Relaxed structures: Cr(110) on MgO(001) (rock salt structure)

The metal film is strained to fit the substrate, and the learned potential PET-MAD placed it. DFT then relaxed the substrate's upper half and the film's two nearest planes, with the rest of the film rigid.

The substrate's slab alone (36 Mg and 36 O atoms), relaxed in r2SCAN+rVV10:
72
Lattice="-8.8994 0 0 -2.9665 -8.8994 0 0 0 25.5224" pbc="T T F"
O -10.383 -7.416 5.5
O -7.416 -7.416 5.5
O -4.45 -7.416 5.5
Mg -8.899 -5.933 5.54
Mg -5.933 -5.933 5.54
Mg -2.966 -5.933 5.54
O -7.416 -4.45 5.5
O -4.45 -4.45 5.5
O -1.483 -4.45 5.5
Mg -8.899 -2.967 5.54
Mg -5.933 -2.967 5.54
Mg -2.966 -2.967 5.54
O -7.416 -1.483 5.5
O -4.45 -1.483 5.5
O -1.483 -1.483 5.5
Mg -5.933 0 5.54
Mg -2.966 0 5.54
Mg 0 0 5.54
Mg -10.383 -7.416 7.622
Mg -7.416 -7.416 7.622
Mg -4.45 -7.416 7.622
O -8.899 -5.933 7.622
O -5.933 -5.933 7.622
O -2.966 -5.933 7.622
Mg -7.416 -4.45 7.622
Mg -4.45 -4.45 7.622
Mg -1.483 -4.45 7.622
O -8.899 -2.966 7.622
O -5.933 -2.966 7.622
O -2.966 -2.966 7.622
Mg -7.416 -1.483 7.622
Mg -4.45 -1.483 7.622
Mg -1.483 -1.483 7.622
O -5.933 0 7.622
O -2.966 0 7.622
O 0 0 7.622
O -10.383 -7.416 9.72
O -7.416 -7.416 9.72
O -4.45 -7.416 9.72
Mg -8.899 -5.933 9.72
Mg -5.933 -5.933 9.72
Mg -2.966 -5.933 9.72
O -7.416 -4.45 9.72
O -4.45 -4.45 9.72
O -1.483 -4.45 9.72
Mg -8.899 -2.966 9.72
Mg -5.933 -2.966 9.72
Mg -2.966 -2.966 9.72
O -7.416 -1.483 9.72
O -4.45 -1.483 9.72
O -1.483 -1.483 9.72
Mg -5.933 0 9.72
Mg -2.966 0 9.72
Mg 0 0 9.72
Mg -10.383 -7.416 11.801
Mg -7.416 -7.416 11.801
Mg -4.45 -7.416 11.801
O -8.899 -5.933 11.841
O -5.933 -5.933 11.841
O -2.967 -5.933 11.841
Mg -7.416 -4.45 11.801
Mg -4.45 -4.45 11.801
Mg -1.483 -4.45 11.801
O -8.9 -2.966 11.841
O -5.933 -2.966 11.841
O -2.967 -2.966 11.841
Mg -7.416 -1.483 11.801
Mg -4.45 -1.483 11.801
Mg -1.483 -1.483 11.801
O -5.933 0 11.841
O -2.967 0 11.841
O 0 0 11.841

The strained film alone (48 Cr atoms), relaxed in r2SCAN+rVV10:
48
Lattice="-8.8994 0 0 -2.9665 -8.8994 0 0 0 25.5224" pbc="T T F"
Cr -7.763 -8.182 14.149
Cr -5.291 -7.441 14.149
Cr -2.819 -6.699 14.149
Cr -9.246 -5.957 14.149
Cr -6.774 -5.216 14.149
Cr -4.302 -4.474 14.149
Cr -1.83 -3.732 14.149
Cr -8.258 -2.991 14.149
Cr -5.785 -2.249 14.149
Cr -3.313 -1.508 14.149
Cr -0.841 -0.766 14.149
Cr -7.269 -0.024 14.149
Cr -3.313 -8.182 16.21
Cr -9.741 -7.441 16.21
Cr -7.269 -6.699 16.21
Cr -4.797 -5.957 16.21
Cr -2.325 -5.216 16.21
Cr -8.752 -4.474 16.21
Cr -6.28 -3.732 16.21
Cr -3.808 -2.991 16.21
Cr -1.336 -2.249 16.21
Cr -7.763 -1.508 16.21
Cr -5.291 -0.766 16.21
Cr -2.819 -0.024 16.21
Cr -7.763 -8.182 18.28
Cr -5.291 -7.441 18.28
Cr -2.819 -6.699 18.28
Cr -9.246 -5.957 18.28
Cr -6.774 -5.216 18.28
Cr -4.302 -4.474 18.28
Cr -1.83 -3.732 18.28
Cr -8.258 -2.991 18.28
Cr -5.785 -2.249 18.28
Cr -3.313 -1.508 18.28
Cr -0.841 -0.766 18.28
Cr -7.269 -0.024 18.28
Cr -3.313 -8.182 20.362
Cr -9.741 -7.441 20.362
Cr -7.269 -6.699 20.362
Cr -4.797 -5.957 20.362
Cr -2.325 -5.216 20.362
Cr -8.752 -4.474 20.362
Cr -6.28 -3.732 20.362
Cr -3.808 -2.991 20.362
Cr -1.336 -2.249 20.362
Cr -7.763 -1.508 20.362
Cr -5.291 -0.766 20.362
Cr -2.819 -0.024 20.362
